CdTiTeO6 (P-31c)

CdTiTeO6 was modelled from CdTiTeO6 (P312; itself a constructed crystal) by rearranging the Ti and Te atoms into a pattern of space group P-31c.

VASP relaxed the cell in r2SCAN, with PBE PAW potentials (O, Ti_sv, Cd, Te), a 520 eV cutoff, Gaussian smearing of 0.1 eV. That geometry also served for the hybrid HSE06 (VASP). A copy was also relaxed with PBEsol (VASP).

Computing times, on virtual CPUs of a shared AMD EPYC server
Method | k-points | One run
r2SCAN (VASP) | 7×7×3 | not given
r2SCAN (GPAW) | 7×7×3 | 42 min on 8 CPUs
PBEsol (VASP) | 7×7×3 | not given
TM (VASP) | 7×7×3 | not given
HSE06 (VASP) | 4×4×2 | not given
One run is the wall time to compute the 18-atom cell from scratch, at fixed geometry with those k-points, plus any analysis of its bands, orbitals and charges, which differs between methods.

Spin-orbit coupling is left out of the properties listed below, though the crystal holds Te.

The crystal is trigonal (P-31c). Its primitive cell in fractional coordinates:
a, b, c = 5.168, 5.168, 9.62 Å; α, β, γ = 90°, 90°, 120°
O 0.3752 0.01 0.1403
O 0.3686 0.9969 0.6403
O 0.9952 0.3703 0.1403
O 0.0083 0.3769 0.6403
O 0.6349 0.6301 0.1403
O 0.6283 0.6366 0.6403
O 0.9952 0.6301 0.3597
O 0.0083 0.6366 0.8597
O 0.6349 0.01 0.3597
O 0.6283 0.9969 0.8597
O 0.3752 0.3703 0.3597
O 0.3686 0.3769 0.8597
Ti 0.3351 0.6701 0.25
Ti 0.6684 0.3368 0.75
Te 0.3351 0.6701 0.75
Te 0.6684 0.3368 0.25
Cd 0.0017 0.0035 0
Cd 0.0017 0.0035 0.5

Band gap (eV): r2SCAN gives 2.80, HSE06 gives 3.93, PBEsol gives 2.10
Formation energy (eV/atom): r2SCAN gives −1.971, PBEsol gives −1.818
Volume per atom (Å³): r2SCAN gives 12.36, PBEsol gives 12.33
Harmonic-mean electron mass (m_e): r2SCAN gives 0.772, PBEsol gives 0.512

In r2SCAN the gap is indirect; the valence edge is mainly O p.

At 0 K, the machine-learned potential SevenNet-l3i5 finds no imaginary vibration in a supercell of 72 atoms.